Relaxed structures: P-43m Cu3TaSe4(110) on Cc Cu2GeSe3(010)

2 cells of Cu3TaSe4(110) on 2 of Cu2GeSe3(010), with [1-10] along [101]; the film is strained by −1.0% and −1.9% in the plane and +1.2% along its normal. The learned potential PET-MAD placed the film on the substrate, for up to three pairs of terminations. DFT then relaxed up to 6 Å on each side of the interface, with the rest of the substrate held and the rest of the film rigid, and the same atoms of each slab alone.

The interface (62 Cu, 16 Ge, 88 Se and 10 Ta atoms), relaxed in r2SCAN+rVV10:
176
Lattice="-4.5255 6.4211 0 -8.9833 -6.4211 0 0 0 57.6" pbc="T T F"
Se -9.167 0.842 6.917
Se -2.412 0.841 6.917
Se -6.918 -2.438 7.011
Se -4.689 3.983 7.011
Ge -4.931 -3.416 7.682
Ge -2.702 3.005 7.682
Cu -7.264 -0.235 7.809
Cu -0.509 -0.234 7.809
Cu -10.108 0.118 9.011
Cu -3.354 0.118 9.011
Cu -7.948 -3.128 9.088
Se -10.214 -2.309 9.119
Se -3.46 -2.309 9.119
Cu -5.719 3.293 9.088
Se -7.903 -5.548 9.156
Se -5.674 0.874 9.156
Cu -4.514 -3.216 11.082
Se -6.797 -2.346 11.081
Ge -6.862 0.155 11.056
Ge -0.108 0.155 11.056
Se -9.137 0.816 11.096
Se -2.382 0.816 11.096
Cu -2.285 3.204 11.082
Se -4.568 4.075 11.081
Se -7.89 -5.561 13.086
Ge -7.999 -3.069 13.11
Se -10.265 -2.385 13.084
Se -3.511 -2.385 13.084
Cu -10.145 0 13.094
Cu -3.391 0 13.094
Se -5.661 0.86 13.086
Ge -5.77 3.352 13.11
Se -6.814 -2.346 15.028
Cu -6.842 0.034 15
Cu -0.087 0.034 15
Se -9.077 0.865 15.04
Se -2.323 0.865 15.04
Se -4.586 4.075 15.028
Cu -4.579 -3.177 15.068
Cu -2.35 3.244 15.068
Se -8.003 -5.595 16.983
Cu -7.882 -3.21 16.974
Se -10.152 -2.351 16.982
Se -3.398 -2.351 16.982
Ge -10.262 0.141 16.957
Ge -3.507 0.141 16.957
Se -5.774 0.826 16.983
Cu -5.654 3.211 16.974
Ge -4.622 -3.069 19.002
Se -6.888 -2.385 18.976
Cu -6.768 0 18.985
Cu -0.014 0 18.985
Se -9.038 0.86 18.977
Se -2.284 0.86 18.977
Ge -2.393 3.352 19.002
Se -4.659 4.036 18.976
Se -7.929 -5.556 20.931
Se -10.192 -2.346 20.919
Se -3.437 -2.346 20.919
Cu -10.219 0.034 20.892
Cu -3.464 0.034 20.892
Se -5.7 0.865 20.931
Cu -7.956 -3.177 20.959
Cu -5.727 3.244 20.959
Ge -6.884 0.141 22.849
Ge -0.13 0.141 22.849
Cu -4.505 -3.21 22.865
Se -6.775 -2.351 22.874
Se -9.151 0.826 22.875
Se -2.397 0.826 22.875
Cu -2.276 3.211 22.865
Se -4.546 4.07 22.874
Se -10.252 -2.378 24.826
Cu -10.21 -0.008 24.849
Se -5.637 0.856 24.838
Se -7.937 -5.584 24.927
Ge -7.98 -3.092 24.905
Se -3.521 -2.356 24.851
Cu -3.35 0.019 24.915
Ge -5.779 3.376 24.917
Cu -6.976 -0.044 26.616
Se -9.122 0.926 26.723
Cu -2.433 3.194 26.736
Se -6.77 -2.394 26.8
Se -4.59 4.147 26.835
Cu -4.445 -3.133 26.936
Se -2.299 0.833 26.893
Cu -8.942 -6.266 27.09
Cu -6.241 3.159 28.184
Se -10.132 -2.294 28.491
Cu -8.057 -3.506 28.563
Ge -3.752 0.002 28.631
Se -6.034 0.844 28.599
Ge -9.753 0.109 28.931
Se -3.655 -2.334 29.037
Se -12.182 0.651 29.001
Cu -7.646 0.082 30.347
Cu -11.197 -2.793 30.454
Se -7.349 -2.294 30.622
Se -3.331 1.536 30.613
Se -6.693 1.189 32.395
Se -8.716 -5.344 32.566
Cu -8.569 -2.953 32.611
Se -10.785 -1.95 32.627
Ta -6.397 -1.246 32.567
Cu -4.334 0.583 32.616
Ta -1.935 2.006 32.607
Se -4.074 -1.844 32.659
Cu -5.217 -2.729 34.59
Se -7.528 -2.018 34.604
Cu -7.563 0.414 34.551
Cu -0.83 0.434 34.617
Se -9.825 1.25 34.58
Se -3.125 1.263 34.611
Cu -3.022 3.666 34.578
Se -5.324 4.432 34.583
Se -8.651 -5.148 36.586
Se -10.865 -2.003 36.587
Se -4.16 -1.938 36.586
Cu -10.909 0.426 36.59
Se -6.373 1.207 36.587
Ta -8.671 2.037 36.586
Cu -6.418 3.637 36.59
Ta -4.18 5.247 36.586
Cu -5.248 -2.766 38.598
Se -7.538 -1.985 38.598
Cu -7.515 0.441 38.598
Cu -0.756 0.444 38.598
Se -9.802 1.228 38.599
Se -3.047 1.225 38.598
Cu -3.023 3.651 38.598
Se -5.311 4.439 38.599
Se -8.602 -5.214 40.611
Cu -8.647 -2.784 40.613
Se -4.111 -2.003 40.611
Se -10.914 -1.938 40.609
Ta -6.409 -1.174 40.609
Cu -4.155 0.426 40.613
Se -6.422 1.273 40.609
Ta -1.917 2.036 40.609
Cu -5.252 -2.77 42.621
Se -7.54 -1.982 42.622
Cu -7.51 0.444 42.621
Cu -0.76 0.441 42.621
Se -9.801 1.225 42.621
Se -3.048 1.228 42.622
Cu -3.019 3.655 42.621
Se -5.309 4.436 42.621
Se -8.651 -5.148 44.632
Se -10.865 -2.003 44.633
Se -4.16 -1.938 44.632
Cu -10.909 0.426 44.636
Se -6.373 1.207 44.633
Ta -8.671 2.037 44.632
Cu -6.418 3.637 44.636
Ta -4.18 5.247 44.632
Cu -7.541 0.393 46.606
Se -9.811 1.233 46.638
Cu -3.049 3.604 46.606
Se -5.32 4.443 46.638
Cu -5.194 -2.749 46.666
Se -7.513 -2.011 46.677
Cu -0.702 0.462 46.666
Se -3.022 1.199 46.677
Se -10.95 -1.892 48.559
Se -6.459 1.318 48.559
Se -8.622 -5.189 48.702
Cu -8.672 -2.763 48.669
Se -4.131 -1.979 48.702
Ta -6.402 -1.187 48.696
Cu -4.18 0.448 48.669
Ta -1.91 2.024 48.696
Cu -7.815 0.39 50.198
Cu -3.324 3.601 50.198
Se -7.689 -1.858 50.692
Se -3.197 1.353 50.692

The strained slab of P-43m Cu3TaSe4(110) alone (30 Cu, 40 Se and 10 Ta atoms), relaxed in r2SCAN+rVV10:
80
Lattice="-4.5255 6.4211 0 -8.9833 -6.4211 0 0 0 33.6" pbc="T T F"
Se -7.645 -1.852 6.727
Se -3.154 1.359 6.727
Cu -7.742 0.409 7.18
Cu -3.251 3.62 7.18
Se -8.622 -5.172 8.706
Cu -8.663 -2.747 8.739
Se -4.13 -1.962 8.706
Ta -6.401 -1.165 8.741
Cu -4.171 0.464 8.739
Ta -1.909 2.045 8.741
Se -10.934 -1.868 8.856
Se -6.442 1.342 8.856
Cu -5.207 -2.735 10.734
Cu -0.716 0.475 10.734
Se -7.525 -2.005 10.754
Cu -7.528 0.4 10.802
Se -9.803 1.245 10.772
Se -3.033 1.205 10.754
Cu -3.036 3.611 10.802
Se -5.311 4.455 10.772
Se -8.643 -5.132 12.776
Se -10.857 -1.987 12.778
Se -4.152 -1.922 12.776
Cu -10.901 0.442 12.78
Se -6.365 1.223 12.778
Ta -8.663 2.052 12.776
Cu -6.41 3.653 12.78
Ta -4.171 5.263 12.776
Cu -5.239 -2.75 14.788
Se -7.53 -1.97 14.788
Cu -7.507 0.457 14.788
Cu -0.748 0.46 14.788
Se -9.794 1.244 14.789
Se -3.039 1.241 14.788
Cu -3.015 3.667 14.788
Se -5.303 4.455 14.789
Se -8.594 -5.198 16.801
Cu -8.639 -2.768 16.803
Se -4.103 -1.987 16.801
Se -10.906 -1.922 16.799
Ta -6.4 -1.158 16.799
Cu -4.147 0.442 16.803
Se -6.414 1.289 16.799
Ta -1.909 2.052 16.799
Cu -5.244 -2.754 18.811
Se -7.532 -1.966 18.812
Cu -7.502 0.46 18.811
Cu -0.752 0.457 18.811
Se -9.793 1.241 18.811
Se -3.04 1.244 18.812
Cu -3.011 3.671 18.811
Se -5.301 4.452 18.811
Se -8.643 -5.132 20.822
Se -10.857 -1.987 20.824
Se -4.152 -1.922 20.822
Cu -10.901 0.442 20.826
Se -6.365 1.223 20.824
Ta -8.663 2.052 20.823
Cu -6.41 3.653 20.826
Ta -4.171 5.263 20.823
Cu -7.533 0.409 22.796
Se -9.803 1.248 22.828
Cu -3.041 3.62 22.796
Se -5.312 4.459 22.828
Cu -5.186 -2.733 22.856
Se -7.505 -1.995 22.867
Cu -0.694 0.477 22.856
Se -3.014 1.215 22.867
Se -10.942 -1.876 24.749
Se -6.451 1.334 24.749
Se -8.614 -5.173 24.892
Cu -8.664 -2.747 24.859
Se -4.122 -1.963 24.892
Ta -6.393 -1.171 24.886
Cu -4.172 0.464 24.859
Ta -1.902 2.04 24.886
Cu -7.807 0.406 26.388
Cu -3.316 3.617 26.388
Se -7.681 -1.842 26.882
Se -3.189 1.369 26.882
